Relaxed structures from a DFT study of an adlayer of CN on Si-terminated Mo3Si(110)

They can include metastable forms and reference structures, such as a clean host or a free molecule. Learned potentials proposed many of the starting structures, and made any amorphous part.

A slab (CMo48NSi24), relaxed in rev-vdW-DF2 with the first 32 atoms held:
74
Lattice="11.9807 0 0 -3.9936 11.2955 0 0 0 22.5" pbc="T T F"
Si 5.99 0 6
Si 9.984 1.412 6
Si 1.997 2.824 6
Si 5.99 4.236 6
Si -1.997 5.648 6
Si 1.997 7.06 6
Si 5.99 8.472 6
Si -1.997 9.884 6
Mo 0.499 0.706 6.865
Mo 3.494 0.706 6.865
Mo -0.499 3.53 6.865
Mo 8.486 3.53 6.865
Mo 4.493 6.354 6.865
Mo 7.488 6.354 6.865
Mo 0.499 9.178 6.865
Mo 3.494 9.178 6.865
Mo 7.987 0.706 7.729
Mo 5.99 2.118 7.729
Mo 3.994 3.53 7.729
Mo 1.997 4.942 7.729
Mo 0 6.354 7.729
Mo -1.997 7.766 7.729
Mo 7.987 9.178 7.729
Mo 5.99 10.589 7.729
Mo 1.498 2.118 8.594
Mo 10.483 2.118 8.594
Mo 6.489 4.942 8.594
Mo 9.485 4.942 8.594
Mo 2.496 7.766 8.594
Mo 5.491 7.766 8.594
Mo -1.498 10.589 8.594
Mo 1.498 10.589 8.594
Si 0.01 0.013 9.438
Si 3.993 1.41 9.436
Si 7.995 2.84 9.439
Si -0.004 4.221 9.442
Si 4.006 5.66 9.439
Si 7.978 7.046 9.437
Si 0.009 8.485 9.438
Si 3.981 9.875 9.441
Mo 9.422 0.622 10.315
Mo 6.523 0.803 10.317
Mo 5.432 3.446 10.311
Mo 2.577 3.594 10.316
Mo 1.44 6.266 10.315
Mo -1.436 6.438 10.316
Mo -2.556 9.092 10.317
Mo 6.549 9.264 10.316
Mo 2 0.708 11.164
Mo 0.001 2.116 11.16
Mo 9.988 3.536 11.161
Mo 7.989 4.949 11.162
Mo 5.997 6.358 11.162
Mo 3.998 7.772 11.161
Mo 1.995 9.177 11.16
Mo 0.001 10.593 11.165
Mo 7.539 2.197 12.083
Mo 0.461 4.883 12.111
Mo 3.552 5.017 12.082
Mo 8.442 7.704 12.107
Mo -0.455 7.828 12.105
Mo 4.449 10.534 12.111
Mo 7.532 10.652 12.105
Mo 4.371 1.947 12.247
Si 6.055 0.055 12.692
Si 9.938 1.353 12.684
Si 2.027 2.904 12.692
Si 5.927 4.146 12.677
Si -1.95 5.713 12.689
Si 1.956 6.997 12.684
Si 6.036 8.538 12.689
Si -2.04 9.823 12.688
C 4.294 1.846 14.349
N 4.21 1.729 15.514

A slab (CMo48NSi24), relaxed in rev-vdW-DF2 with the first 32 atoms held:
74
Lattice="11.9807 0 0 -3.9936 11.2955 0 0 0 22.5" pbc="T T F"
Si 5.99 0 6
Si 9.984 1.412 6
Si 1.997 2.824 6
Si 5.99 4.236 6
Si -1.997 5.648 6
Si 1.997 7.06 6
Si 5.99 8.472 6
Si -1.997 9.884 6
Mo 0.499 0.706 6.865
Mo 3.494 0.706 6.865
Mo -0.499 3.53 6.865
Mo 8.486 3.53 6.865
Mo 4.493 6.354 6.865
Mo 7.488 6.354 6.865
Mo 0.499 9.178 6.865
Mo 3.494 9.178 6.865
Mo 7.987 0.706 7.729
Mo 5.99 2.118 7.729
Mo 3.994 3.53 7.729
Mo 1.997 4.942 7.729
Mo 0 6.354 7.729
Mo -1.997 7.766 7.729
Mo 7.987 9.178 7.729
Mo 5.99 10.589 7.729
Mo 1.498 2.118 8.594
Mo 10.483 2.118 8.594
Mo 6.489 4.942 8.594
Mo 9.485 4.942 8.594
Mo 2.496 7.766 8.594
Mo 5.491 7.766 8.594
Mo -1.498 10.589 8.594
Mo 1.498 10.589 8.594
Si 0.006 0.01 9.438
Si 3.989 1.403 9.439
Si -0.011 4.224 9.435
Si 4.006 5.66 9.447
Si 7.976 7.053 9.431
Si 0.009 8.486 9.434
Si 3.983 9.868 9.441
Si 7.987 2.822 9.452
Mo 9.414 0.629 10.319
Mo 6.557 0.78 10.318
Mo 5.451 3.447 10.336
Mo 2.55 3.618 10.309
Mo 1.434 6.27 10.315
Mo -1.436 6.441 10.315
Mo -2.559 9.092 10.319
Mo 6.547 9.258 10.318
Mo 8.001 4.961 11.126
Mo 1.989 0.699 11.156
Mo -0.001 2.117 11.159
Mo 9.98 3.532 11.153
Mo 5.998 6.363 11.171
Mo 3.988 7.758 11.165
Mo 1.99 9.173 11.16
Mo -0.003 10.575 11.155
Mo 4.42 2.006 12.032
Mo 0.456 4.879 12.101
Mo 3.521 4.993 12.115
Mo 8.444 7.702 12.111
Mo -0.456 7.827 12.107
Mo 4.432 10.518 12.099
Mo 7.53 10.649 12.112
Mo 7.613 2.256 12.167
Si 6.042 0.077 12.692
Si 9.953 1.331 12.692
Si 2.042 2.881 12.681
Si 5.908 4.262 12.741
Si -1.957 5.705 12.683
Si 1.948 6.994 12.691
Si 6.031 8.546 12.689
Si -2.043 9.816 12.689
C 6.944 3.502 14.084
N 7.729 2.71 14.52

A slab (CMo48NSi24), relaxed in rev-vdW-DF2 with the first 32 atoms held:
74
Lattice="11.9807 0 0 -3.9936 11.2955 0 0 0 22.5" pbc="T T F"
Si 5.99 0 6
Si 9.984 1.412 6
Si 1.997 2.824 6
Si 5.99 4.236 6
Si -1.997 5.648 6
Si 1.997 7.06 6
Si 5.99 8.472 6
Si -1.997 9.884 6
Mo 0.499 0.706 6.865
Mo 3.494 0.706 6.865
Mo -0.499 3.53 6.865
Mo 8.486 3.53 6.865
Mo 4.493 6.354 6.865
Mo 7.488 6.354 6.865
Mo 0.499 9.178 6.865
Mo 3.494 9.178 6.865
Mo 7.987 0.706 7.729
Mo 5.99 2.118 7.729
Mo 3.994 3.53 7.729
Mo 1.997 4.942 7.729
Mo 0 6.354 7.729
Mo -1.997 7.766 7.729
Mo 7.987 9.178 7.729
Mo 5.99 10.589 7.729
Mo 1.498 2.118 8.594
Mo 10.483 2.118 8.594
Mo 6.489 4.942 8.594
Mo 9.485 4.942 8.594
Mo 2.496 7.766 8.594
Mo 5.491 7.766 8.594
Mo -1.498 10.589 8.594
Mo 1.498 10.589 8.594
Si 0.019 0.012 9.442
Si 3.974 1.397 9.443
Si 7.998 2.825 9.425
Si -0.009 4.227 9.431
Si 3.989 5.661 9.439
Si 7.984 7.049 9.436
Si 0.014 8.481 9.444
Si 3.989 9.884 9.415
Mo 9.428 0.622 10.316
Mo 6.545 0.794 10.317
Mo 5.415 3.441 10.306
Mo 2.516 3.629 10.326
Mo 1.415 6.267 10.347
Mo -1.405 6.428 10.315
Mo -2.519 9.073 10.32
Mo 6.563 9.269 10.313
Mo 7.952 4.914 11.119
Mo 4.027 7.804 11.12
Mo 2.007 9.201 11.147
Mo 1.994 0.693 11.167
Mo 0.006 2.116 11.175
Mo 9.989 3.531 11.16
Mo 5.984 6.36 11.152
Mo 0.004 10.585 11.185
Mo 4.445 2.069 12.113
Mo 7.533 2.19 12.094
Mo 3.537 5.036 12.097
Mo 8.421 7.697 12.095
Mo 4.454 10.536 12.111
Mo 7.554 10.655 12.106
Mo 0.353 4.795 12.224
Mo -0.386 7.77 12.283
Si 9.885 5.708 12.619
Si 2.089 7.071 12.649
Si 6.04 0.071 12.692
Si 9.939 1.345 12.687
Si 2.058 2.884 12.704
Si 5.932 4.174 12.68
Si 6.037 8.548 12.687
Si -2.024 9.783 12.711
C 0.04 6.477 13.852
N 0.351 5.424 14.388

A slab (CMo48NSi24), relaxed in rev-vdW-DF2 with the first 32 atoms held:
74
Lattice="11.9807 0 0 -3.9936 11.2955 0 0 0 22.5" pbc="T T F"
Si 5.99 0 6
Si 9.984 1.412 6
Si 1.997 2.824 6
Si 5.99 4.236 6
Si -1.997 5.648 6
Si 1.997 7.06 6
Si 5.99 8.472 6
Si -1.997 9.884 6
Mo 0.499 0.706 6.865
Mo 3.494 0.706 6.865
Mo -0.499 3.53 6.865
Mo 8.486 3.53 6.865
Mo 4.493 6.354 6.865
Mo 7.488 6.354 6.865
Mo 0.499 9.178 6.865
Mo 3.494 9.178 6.865
Mo 7.987 0.706 7.729
Mo 5.99 2.118 7.729
Mo 3.994 3.53 7.729
Mo 1.997 4.942 7.729
Mo 0 6.354 7.729
Mo -1.997 7.766 7.729
Mo 7.987 9.178 7.729
Mo 5.99 10.589 7.729
Mo 1.498 2.118 8.594
Mo 10.483 2.118 8.594
Mo 6.489 4.942 8.594
Mo 9.485 4.942 8.594
Mo 2.496 7.766 8.594
Mo 5.491 7.766 8.594
Mo -1.498 10.589 8.594
Mo 1.498 10.589 8.594
Si 0.006 0.007 9.422
Si 3.995 1.413 9.424
Si 7.991 2.845 9.442
Si -0.004 4.226 9.44
Si 4.003 5.656 9.447
Si 7.988 7.059 9.419
Si 0.016 8.484 9.437
Si 3.98 9.873 9.441
Mo 9.421 0.621 10.314
Mo 6.526 0.799 10.318
Mo 2.558 3.599 10.313
Mo 1.463 6.256 10.323
Mo -1.429 6.443 10.316
Mo -2.554 9.092 10.321
Mo 6.551 9.267 10.317
Mo 5.428 3.47 10.377
Mo 1.989 0.689 11.146
Mo -0.011 2.096 11.146
Mo 8.034 4.987 11.149
Mo 6.019 6.387 11.133
Mo 9.996 3.532 11.158
Mo 4.002 7.772 11.169
Mo 1.998 9.176 11.167
Mo 0 10.577 11.167
Mo 7.55 2.203 12.081
Mo 0.465 4.869 12.116
Mo 3.596 5.024 12.139
Mo 8.453 7.707 12.11
Mo -0.434 7.832 12.106
Mo 4.443 10.537 12.109
Mo 7.533 10.65 12.11
Mo 4.364 2.004 12.188
Si 6.04 0.072 12.7
Si 9.936 1.348 12.687
Si 1.972 2.883 12.676
Si 6.123 4.276 12.714
Si -1.917 5.724 12.693
Si 1.97 6.983 12.702
Si 6.041 8.543 12.69
Si -2.035 9.819 12.691
C 4.361 3.331 13.665
N 4.742 4.486 14.04

A slab (CMo48NSi24), relaxed in rev-vdW-DF2 with the first 32 atoms held:
74
Lattice="11.9807 0 0 -3.9936 11.2955 0 0 0 22.5" pbc="T T F"
Si 5.99 0 6
Si 9.984 1.412 6
Si 1.997 2.824 6
Si 5.99 4.236 6
Si -1.997 5.648 6
Si 1.997 7.06 6
Si 5.99 8.472 6
Si -1.997 9.884 6
Mo 0.499 0.706 6.865
Mo 3.494 0.706 6.865
Mo -0.499 3.53 6.865
Mo 8.486 3.53 6.865
Mo 4.493 6.354 6.865
Mo 7.488 6.354 6.865
Mo 0.499 9.178 6.865
Mo 3.494 9.178 6.865
Mo 7.987 0.706 7.729
Mo 5.99 2.118 7.729
Mo 3.994 3.53 7.729
Mo 1.997 4.942 7.729
Mo 0 6.354 7.729
Mo -1.997 7.766 7.729
Mo 7.987 9.178 7.729
Mo 5.99 10.589 7.729
Mo 1.498 2.118 8.594
Mo 10.483 2.118 8.594
Mo 6.489 4.942 8.594
Mo 9.485 4.942 8.594
Mo 2.496 7.766 8.594
Mo 5.491 7.766 8.594
Mo -1.498 10.589 8.594
Mo 1.498 10.589 8.594
Si 0.006 0.009 9.438
Si 3.988 1.406 9.424
Si 8 2.84 9.443
Si -0.011 4.218 9.441
Si 4 5.652 9.423
Si 7.982 7.05 9.436
Si 0.004 8.486 9.435
Si 3.983 9.872 9.437
Mo 9.443 0.625 10.309
Mo 6.548 0.796 10.316
Mo 5.434 3.447 10.32
Mo 2.556 3.61 10.322
Mo 1.441 6.265 10.313
Mo -1.448 6.431 10.308
Mo -2.556 9.104 10.332
Mo 6.54 9.25 10.324
Mo 2.007 0.71 11.155
Mo -0.001 2.113 11.178
Mo 9.986 3.527 11.167
Mo 7.995 4.958 11.175
Mo 5.978 6.347 11.153
Mo 3.972 7.74 11.157
Mo 1.994 9.177 11.156
Mo 0.019 10.613 11.16
Mo 4.453 2.062 12.112
Mo 7.543 2.18 12.104
Mo 0.456 4.88 12.108
Mo 3.541 4.998 12.106
Mo 8.412 7.715 12.14
Mo -0.432 7.829 12.076
Mo 4.416 10.524 12.069
Mo 7.556 10.632 12.135
Si 6.042 0.08 12.693
Si 9.943 1.323 12.697
Si 2.042 2.88 12.695
Si 5.953 4.171 12.691
Si -1.941 5.718 12.693
Si 1.947 6.978 12.69
Si 5.896 8.492 12.743
Si -1.931 9.825 12.711
C 7.358 9.111 13.671
N 8.651 9.203 13.812

A slab (C4Mo48N4Si24), relaxed in rev-vdW-DF2 with the first 32 atoms held:
80
Lattice="11.9807 0 0 -3.9936 11.2955 0 0 0 22.5" pbc="T T F"
Si 5.99 0 6
Si 9.984 1.412 6
Si 1.997 2.824 6
Si 5.99 4.236 6
Si -1.997 5.648 6
Si 1.997 7.06 6
Si 5.99 8.472 6
Si -1.997 9.884 6
Mo 0.499 0.706 6.865
Mo 3.494 0.706 6.865
Mo -0.499 3.53 6.865
Mo 8.486 3.53 6.865
Mo 4.493 6.354 6.865
Mo 7.488 6.354 6.865
Mo 0.499 9.178 6.865
Mo 3.494 9.178 6.865
Mo 7.987 0.706 7.729
Mo 5.99 2.118 7.729
Mo 3.994 3.53 7.729
Mo 1.997 4.942 7.729
Mo 0 6.354 7.729
Mo -1.997 7.766 7.729
Mo 7.987 9.178 7.729
Mo 5.99 10.589 7.729
Mo 1.498 2.118 8.594
Mo 10.483 2.118 8.594
Mo 6.489 4.942 8.594
Mo 9.485 4.942 8.594
Mo 2.496 7.766 8.594
Mo 5.491 7.766 8.594
Mo -1.498 10.589 8.594
Mo 1.498 10.589 8.594
Si 11.97 0.015 9.438
Si 4.004 1.398 9.437
Si 7.982 2.821 9.415
Si 0.005 4.24 9.415
Si 3.983 5.663 9.437
Si 7.997 7.045 9.437
Si -0.005 8.468 9.415
Si 3.998 9.887 9.415
Mo 5.417 3.436 10.307
Mo 2.571 3.624 10.307
Mo -2.57 9.084 10.307
Mo 6.564 9.272 10.307
Mo 9.405 0.618 10.353
Mo 6.569 0.795 10.352
Mo 1.418 6.266 10.352
Mo -1.418 6.442 10.352
Mo 1.997 0.707 11.105
Mo 0.027 2.153 11.135
Mo 9.984 3.531 11.094
Mo 7.96 4.908 11.135
Mo 5.99 6.354 11.105
Mo 4.02 7.8 11.135
Mo 1.997 9.178 11.094
Mo -0.027 10.556 11.135
Mo 7.603 2.313 12.214
Mo 0.385 4.748 12.215
Mo -0.385 7.961 12.214
Mo 4.378 10.395 12.215
Mo 4.534 1.995 12.275
Mo 3.454 5.066 12.275
Mo 8.527 7.643 12.276
Mo 7.447 10.713 12.275
Si 2.133 2.764 12.645
Si 5.855 4.297 12.645
Si 6.126 8.412 12.646
Si -2.132 9.944 12.645
Si 9.98 1.497 12.658
Si 9.988 5.564 12.658
Si 1.993 7.144 12.658
Si 2.001 11.212 12.658
C 5.922 2.001 13.834
C 2.066 5.061 13.834
C -2.065 7.649 13.834
C 6.059 10.709 13.832
N 7.019 2.047 14.369
N 0.97 5.015 14.369
N -0.968 7.696 14.37
N 4.962 10.663 14.367

A slab (C4Mo48N4Si24), relaxed in rev-vdW-DF2 with the first 32 atoms held:
80
Lattice="11.9807 0 0 -3.9936 11.2955 0 0 0 22.5" pbc="T T F"
Si 5.99 0 6
Si 9.984 1.412 6
Si 1.997 2.824 6
Si 5.99 4.236 6
Si -1.997 5.648 6
Si 1.997 7.06 6
Si 5.99 8.472 6
Si -1.997 9.884 6
Mo 0.499 0.706 6.865
Mo 3.494 0.706 6.865
Mo -0.499 3.53 6.865
Mo 8.486 3.53 6.865
Mo 4.493 6.354 6.865
Mo 7.488 6.354 6.865
Mo 0.499 9.178 6.865
Mo 3.494 9.178 6.865
Mo 7.987 0.706 7.729
Mo 5.99 2.118 7.729
Mo 3.994 3.53 7.729
Mo 1.997 4.942 7.729
Mo 0 6.354 7.729
Mo -1.997 7.766 7.729
Mo 7.987 9.178 7.729
Mo 5.99 10.589 7.729
Mo 1.498 2.118 8.594
Mo 10.483 2.118 8.594
Mo 6.489 4.942 8.594
Mo 9.485 4.942 8.594
Mo 2.496 7.766 8.594
Mo 5.491 7.766 8.594
Mo -1.498 10.589 8.594
Mo 1.498 10.589 8.594
Si 4.004 1.42 9.409
Si 7.977 2.815 9.409
Si 0 4.241 9.437
Si 3.994 5.643 9.437
Si 7.997 7.069 9.409
Si -0.01 8.463 9.41
Si 3.994 9.888 9.437
Si 7.987 11.291 9.437
Mo 9.44 0.626 10.317
Mo 2.541 3.61 10.317
Mo 1.453 6.274 10.317
Mo 6.535 9.258 10.317
Mo 6.538 0.779 10.372
Mo 5.442 3.457 10.372
Mo -1.449 6.427 10.372
Mo -2.545 9.104 10.372
Mo 1.998 0.719 11.119
Mo 0 2.118 11.145
Mo 9.983 3.517 11.119
Mo 7.987 4.942 11.136
Mo 5.991 6.368 11.119
Mo 3.994 7.765 11.145
Mo 1.995 9.164 11.119
Mo 0 10.589 11.135
Mo 0.406 4.854 12.146
Mo 3.588 5.03 12.147
Mo 4.4 10.501 12.146
Mo 7.58 10.678 12.147
Mo 4.357 2 12.167
Mo 7.622 2.237 12.168
Mo 8.351 7.647 12.167
Mo -0.365 7.884 12.167
Si 10.013 1.331 12.698
Si 1.967 2.905 12.698
Si 6.093 4.252 12.729
Si 9.882 5.633 12.728
Si 2.026 6.979 12.698
Si 5.961 8.553 12.698
Si -1.894 9.9 12.729
Si 1.894 11.279 12.728
C 7.629 0.942 13.679
C 4.348 3.295 13.677
C -0.356 6.589 13.678
C 8.344 8.941 13.68
N 4.733 4.447 14.055
N -0.741 5.439 14.057
N -3.251 10.091 14.06
N 3.251 11.088 14.059

A slab (C4Mo48N4Si24), relaxed in rev-vdW-DF2 with the first 32 atoms held:
80
Lattice="11.9807 0 0 -3.9936 11.2955 0 0 0 22.5" pbc="T T F"
Si 5.99 0 6
Si 9.984 1.412 6
Si 1.997 2.824 6
Si 5.99 4.236 6
Si -1.997 5.648 6
Si 1.997 7.06 6
Si 5.99 8.472 6
Si -1.997 9.884 6
Mo 0.499 0.706 6.865
Mo 3.494 0.706 6.865
Mo -0.499 3.53 6.865
Mo 8.486 3.53 6.865
Mo 4.493 6.354 6.865
Mo 7.488 6.354 6.865
Mo 0.499 9.178 6.865
Mo 3.494 9.178 6.865
Mo 7.987 0.706 7.729
Mo 5.99 2.118 7.729
Mo 3.994 3.53 7.729
Mo 1.997 4.942 7.729
Mo 0 6.354 7.729
Mo -1.997 7.766 7.729
Mo 7.987 9.178 7.729
Mo 5.99 10.589 7.729
Mo 1.498 2.118 8.594
Mo 10.483 2.118 8.594
Mo 6.489 4.942 8.594
Mo 9.485 4.942 8.594
Mo 2.496 7.766 8.594
Mo 5.491 7.766 8.594
Mo -1.498 10.589 8.594
Mo 1.498 10.589 8.594
Si 0.001 0.002 9.429
Si 3.999 1.404 9.427
Si 7.977 2.818 9.415
Si 0.005 4.239 9.428
Si 4.003 5.653 9.447
Si 7.989 7.074 9.418
Si -0.002 8.465 9.423
Si 3.993 9.885 9.437
Mo 9.419 0.641 10.308
Mo 2.555 3.588 10.298
Mo 1.464 6.262 10.34
Mo -1.461 6.439 10.328
Mo -2.546 9.09 10.3
Mo 6.544 9.263 10.321
Mo 6.529 0.768 10.378
Mo 5.455 3.454 10.373
Mo 1.978 0.686 11.139
Mo 0.008 2.135 11.141
Mo 9.993 3.545 11.136
Mo 8.01 4.973 11.138
Mo 6.016 6.386 11.138
Mo 1.988 9.152 11.131
Mo 4.016 7.793 11.169
Mo -0.052 10.53 11.163
Mo 0.442 4.874 12.148
Mo 3.629 5.011 12.104
Mo -0.423 7.813 12.126
Mo 4.407 10.525 12.147
Mo 7.543 10.673 12.101
Mo 4.353 1.982 12.164
Mo 7.613 2.243 12.162
Mo 8.344 7.617 12.197
Si 10.005 1.352 12.675
Si 1.984 2.891 12.682
Si 6.12 4.266 12.743
Si 2.085 6.985 12.727
Si 6.021 8.587 12.721
Si -2.088 9.764 12.692
Si 1.856 11.247 12.734
Si 9.921 5.678 12.751
C 7.599 0.943 13.671
C 4.359 3.288 13.664
C -0.613 6.298 13.692
N 0.671 6.406 13.795
N 4.736 4.438 14.047
N 3.235 11.087 14.052
C 8.387 7.369 14.289
N 8.385 7.137 15.441

A slab (C4Mo48N4Si24), relaxed in rev-vdW-DF2 with the first 32 atoms held:
80
Lattice="11.9807 0 0 -3.9936 11.2955 0 0 0 22.5" pbc="T T F"
Si 5.99 0 6
Si 9.984 1.412 6
Si 1.997 2.824 6
Si 5.99 4.236 6
Si -1.997 5.648 6
Si 1.997 7.06 6
Si 5.99 8.472 6
Si -1.997 9.884 6
Mo 0.499 0.706 6.865
Mo 3.494 0.706 6.865
Mo -0.499 3.53 6.865
Mo 8.486 3.53 6.865
Mo 4.493 6.354 6.865
Mo 7.488 6.354 6.865
Mo 0.499 9.178 6.865
Mo 3.494 9.178 6.865
Mo 7.987 0.706 7.729
Mo 5.99 2.118 7.729
Mo 3.994 3.53 7.729
Mo 1.997 4.942 7.729
Mo 0 6.354 7.729
Mo -1.997 7.766 7.729
Mo 7.987 9.178 7.729
Mo 5.99 10.589 7.729
Mo 1.498 2.118 8.594
Mo 10.483 2.118 8.594
Mo 6.489 4.942 8.594
Mo 9.485 4.942 8.594
Mo 2.496 7.766 8.594
Mo 5.491 7.766 8.594
Mo -1.498 10.589 8.594
Mo 1.498 10.589 8.594
Si 3.994 1.421 9.414
Si 7.98 2.82 9.417
Si -0.005 4.237 9.439
Si 3.995 5.637 9.43
Si 7.984 7.06 9.426
Si -0.014 8.451 9.406
Si 4 9.885 9.437
Si -3.991 11.289 9.422
Mo 9.454 0.62 10.319
Mo 2.537 3.606 10.317
Mo 1.443 6.266 10.312
Mo -2.568 9.091 10.314
Mo 6.553 9.278 10.347
Mo 6.542 0.78 10.363
Mo 5.446 3.453 10.371
Mo -1.463 6.436 10.376
Mo 1.967 0.692 11.144
Mo 9.981 3.532 11.123
Mo 5.993 6.364 11.122
Mo 3.971 7.749 11.116
Mo 1.983 9.157 11.111
Mo -0.014 10.574 11.098
Mo -0.015 2.109 11.152
Mo 7.989 4.962 11.16
Mo 0.395 4.843 12.148
Mo 3.589 5.025 12.142
Mo 4.389 10.486 12.129
Mo 4.347 1.986 12.159
Mo 7.612 2.221 12.169
Mo 8.344 7.734 12.249
Mo -0.365 7.868 12.19
Mo 7.62 10.713 12.251
Si -1.931 9.814 12.636
Si 9.987 1.342 12.693
Si 1.962 2.899 12.696
Si 6.091 4.242 12.733
Si 2.023 6.964 12.693
Si 5.886 8.494 12.668
Si 1.872 11.26 12.72
Si 9.874 5.684 12.754
C 7.605 0.913 13.677
C 4.342 3.279 13.67
C -0.325 6.547 13.682
C 7.968 8.995 13.876
N 4.721 4.432 14.049
N -0.727 5.403 14.065
N 3.223 11.067 14.066
N 7.681 10.034 14.441

A slab (C8Mo48N8Si24), relaxed in rev-vdW-DF2 with the first 32 atoms held:
88
Lattice="11.9807 0 0 -3.9936 11.2955 0 0 0 22.5" pbc="T T F"
Si 5.99 0 6
Si 9.984 1.412 6
Si 1.997 2.824 6
Si 5.99 4.236 6
Si -1.997 5.648 6
Si 1.997 7.06 6
Si 5.99 8.472 6
Si -1.997 9.884 6
Mo 0.499 0.706 6.865
Mo 3.494 0.706 6.865
Mo -0.499 3.53 6.865
Mo 8.486 3.53 6.865
Mo 4.493 6.354 6.865
Mo 7.488 6.354 6.865
Mo 0.499 9.178 6.865
Mo 3.494 9.178 6.865
Mo 7.987 0.706 7.729
Mo 5.99 2.118 7.729
Mo 3.994 3.53 7.729
Mo 1.997 4.942 7.729
Mo 0 6.354 7.729
Mo -1.997 7.766 7.729
Mo 7.987 9.178 7.729
Mo 5.99 10.589 7.729
Mo 1.498 2.118 8.594
Mo 10.483 2.118 8.594
Mo 6.489 4.942 8.594
Mo 9.485 4.942 8.594
Mo 2.496 7.766 8.594
Mo 5.491 7.766 8.594
Mo -1.498 10.589 8.594
Mo 1.498 10.589 8.594
Si 4.001 1.426 9.432
Si 7.976 2.812 9.432
Si 0.007 4.25 9.432
Si 3.982 5.636 9.432
Si 7.994 7.074 9.432
Si -0.011 8.46 9.432
Si 4.001 9.898 9.432
Si 7.976 11.284 9.432
Mo 9.428 0.627 10.344
Mo 6.546 0.785 10.344
Mo 5.435 3.45 10.344
Mo 2.552 3.609 10.344
Mo 1.442 6.274 10.344
Mo -1.442 6.433 10.343
Mo -2.552 9.098 10.344
Mo 6.546 9.257 10.344
Mo 1.989 0.707 11.107
Mo -0.003 2.125 11.106
Mo 9.976 3.53 11.106
Mo 7.984 4.949 11.106
Mo 5.983 6.354 11.106
Mo 3.99 7.773 11.106
Mo 1.989 9.178 11.107
Mo -0.003 10.597 11.106
Mo 4.371 1.915 12.122
Mo 7.639 2.3 12.122
Mo 0.379 4.74 12.121
Mo 3.644 5.123 12.121
Mo 8.366 7.564 12.121
Mo -0.349 7.946 12.121
Mo 4.372 10.386 12.123
Mo 7.639 10.771 12.122
Si 5.939 0.02 12.711
Si 9.947 1.454 12.709
Si 1.945 2.846 12.71
Si 5.953 4.279 12.709
Si 9.932 5.67 12.708
Si 1.959 7.101 12.71
Si 5.939 8.492 12.709
Si -2.034 9.924 12.709
C 10.852 0.551 14.057
C 3.098 2.293 14.057
C 6.857 3.375 14.057
C -0.896 5.116 14.057
C 2.865 6.199 14.058
C 7.093 7.94 14.057
C -1.128 9.023 14.058
C 3.099 10.764 14.058
N 4.133 1.819 14.438
N 7.648 2.555 14.438
N 0.138 4.643 14.441
N 3.656 5.38 14.44
N 8.128 7.467 14.439
N -0.336 8.204 14.44
N 4.136 10.291 14.437
N 7.65 11.027 14.438

A slab (C8Mo48N8Si24), relaxed in rev-vdW-DF2 with the first 32 atoms held:
88
Lattice="11.9807 0 0 -3.9936 11.2955 0 0 0 22.5" pbc="T T F"
Si 5.99 0 6
Si 9.984 1.412 6
Si 1.997 2.824 6
Si 5.99 4.236 6
Si -1.997 5.648 6
Si 1.997 7.06 6
Si 5.99 8.472 6
Si -1.997 9.884 6
Mo 0.499 0.706 6.865
Mo 3.494 0.706 6.865
Mo -0.499 3.53 6.865
Mo 8.486 3.53 6.865
Mo 4.493 6.354 6.865
Mo 7.488 6.354 6.865
Mo 0.499 9.178 6.865
Mo 3.494 9.178 6.865
Mo 7.987 0.706 7.729
Mo 5.99 2.118 7.729
Mo 3.994 3.53 7.729
Mo 1.997 4.942 7.729
Mo 0 6.354 7.729
Mo -1.997 7.766 7.729
Mo 7.987 9.178 7.729
Mo 5.99 10.589 7.729
Mo 1.498 2.118 8.594
Mo 10.483 2.118 8.594
Mo 6.489 4.942 8.594
Mo 9.485 4.942 8.594
Mo 2.496 7.766 8.594
Mo 5.491 7.766 8.594
Mo -1.498 10.589 8.594
Mo 1.498 10.589 8.594
Si 4.006 1.422 9.433
Si 7.98 2.816 9.436
Si 0.016 4.247 9.436
Si 3.978 5.636 9.43
Si 7.996 7.08 9.435
Si 0 8.465 9.44
Si 4.002 9.888 9.422
Si 7.983 11.281 9.43
Mo 9.431 0.623 10.338
Mo 6.55 0.781 10.341
Mo 5.436 3.447 10.345
Mo -1.449 6.437 10.311
Mo 6.534 9.268 10.347
Mo 2.551 3.612 10.351
Mo 1.437 6.277 10.352
Mo -2.542 9.086 10.357
Mo 2.006 0.702 11.105
Mo -0.006 2.105 11.108
Mo 9.996 3.545 11.096
Mo 8.003 4.962 11.12
Mo 5.989 6.351 11.078
Mo 3.988 7.763 11.135
Mo 1.999 9.174 11.117
Mo 0.004 10.578 11.109
Mo 4.345 1.928 12.122
Mo 7.611 2.328 12.104
Mo 0.339 4.766 12.126
Mo 3.63 5.152 12.126
Mo 8.376 7.553 12.135
Mo 7.609 10.812 12.121
Mo -0.403 7.929 12.156
Mo 4.354 10.402 12.178
Si 10.011 1.384 12.717
Si 2.034 2.766 12.701
Si 6.055 4.231 12.703
Si -1.95 5.709 12.677
Si 2.035 7.019 12.727
Si 5.91 8.492 12.694
Si -1.926 9.847 12.72
Si 2.039 11.246 12.711
C -3.065 10.466 14.042
C 5.149 0.87 14.06
C 8.88 2.01 14.053
C 1.15 3.671 14.058
C 4.899 4.762 14.055
C 0.928 7.615 14.093
C 7.027 7.931 14.052
C 4.363 10.354 14.266
N 4.355 1.69 14.432
N 7.848 2.501 14.418
N 3.861 5.232 14.434
N 7.878 10.935 14.422
N 0.39 4.504 14.46
N 8.063 7.489 14.456
N -0.09 8.105 14.487
N 4.324 10.245 15.435
